Relaxed crystal structures

Mo7SeF48 (Im-3m), relaxed in HSE06+D3:
{"group": "Im-3m", "cell": {"a": 12.679}, "sites": [["Mo", "6b", 0, 0.5, 0.5], ["Mo", "8c", 0.25, 0.25, 0.25], ["Se", "2a", 0, 0, 0], ["F", "12e", 0.1333, 0, 0], ["F", "12e", 0.3567, 0, 0], ["F", "24g", 0.1431, 0, 0.5], ["F", "48k", 0.25, 0.25, 0.1069]]}

Mo7SF48 (Im-3m), relaxed in HSE06+D3:
{"group": "Im-3m", "cell": {"a": 12.651}, "sites": [["Mo", "6b", 0, 0.5, 0.5], ["Mo", "8c", 0.25, 0.25, 0.25], ["S", "2a", 0, 0, 0], ["F", "12e", 0.1236, 0, 0], ["F", "12e", 0.3563, 0, 0], ["F", "24g", 0.1433, 0, 0.5], ["F", "48k", 0.2499, 0.2499, 0.3934]]}

Mo8BrF47 (I4mm), relaxed in HSE06+D3:
{"group": "I4mm", "cell": {"a": 12.487, "c": 13.266}, "sites": [["Mo", "2a", 0, 0, 0], ["Mo", "2a", 0, 0, 0.4651], ["Mo", "4b", 0, 0.5, 0.0707], ["Mo", "8c", 0.2491, 0.2491, 0.7801], ["Br", "2a", 0, 0, 0.6443], ["F", "2a", 0, 0, 0.136], ["F", "2a", 0, 0, 0.327], ["F", "2a", 0, 0, 0.8627], ["F", "4b", 0, 0.5, 0.2076], ["F", "4b", 0, 0.5, 0.4337], ["F", "8c", 0.2178, 0.2178, 0.6495], ["F", "8c", 0.2221, 0.2221, 0.4114], ["F", "8d", 0.1453, 0, 0.9988], ["F", "8d", 0.1459, 0, 0.4599], ["F", "8d", 0.3548, 0, 0.0692], ["F", "8d", 0.3545, 0, 0.5728], ["F", "16e", 0.107, 0.2527, 0.8084], ["F", "16e", 0.109, 0.2537, 0.2513]]}

Mo8ClF47 (I4mm), relaxed in HSE06+D3:
{"group": "I4mm", "cell": {"a": 12.506, "c": 13.093}, "sites": [["Mo", "2a", 0, 0, 0], ["Mo", "2a", 0, 0, 0.4728], ["Mo", "4b", 0, 0.5, 0.067], ["Mo", "8c", 0.249, 0.249, 0.7786], ["Cl", "2a", 0, 0, 0.6432], ["F", "2a", 0, 0, 0.138], ["F", "2a", 0, 0, 0.3332], ["F", "2a", 0, 0, 0.8611], ["F", "4b", 0, 0.5, 0.2058], ["F", "4b", 0, 0.5, 0.4283], ["F", "8c", 0.2157, 0.2157, 0.6473], ["F", "8c", 0.2199, 0.2199, 0.4108], ["F", "8d", 0.1454, 0, 0.468], ["F", "8d", 0.1451, 0, 0.9991], ["F", "8d", 0.355, 0, 0.0654], ["F", "8d", 0.3547, 0, 0.5694], ["F", "16e", 0.1076, 0.2532, 0.8095], ["F", "16e", 0.1098, 0.2541, 0.2475]]}

Mo7TeF48 (Im-3m), relaxed in HSE06+D3:
{"group": "Im-3m", "cell": {"a": 12.724}, "sites": [["Mo", "6b", 0, 0.5, 0.5], ["Mo", "8c", 0.25, 0.25, 0.25], ["Te", "2a", 0, 0, 0], ["F", "12e", 0.1435, 0, 0], ["F", "12e", 0.3574, 0, 0], ["F", "24g", 0.1426, 0, 0.5], ["F", "48k", 0.25, 0.25, 0.1074]]}

WMo7F48 (Im-3m), relaxed in HSE06+D3:
{"group": "Im-3m", "cell": {"a": 12.731}, "sites": [["W", "2a", 0, 0, 0], ["Mo", "6b", 0, 0.5, 0.5], ["Mo", "8c", 0.25, 0.25, 0.25], ["F", "12e", 0.1436, 0, 0], ["F", "12e", 0.3575, 0, 0], ["F", "24g", 0.1425, 0, 0.5], ["F", "48k", 0.25, 0.25, 0.1075]]}
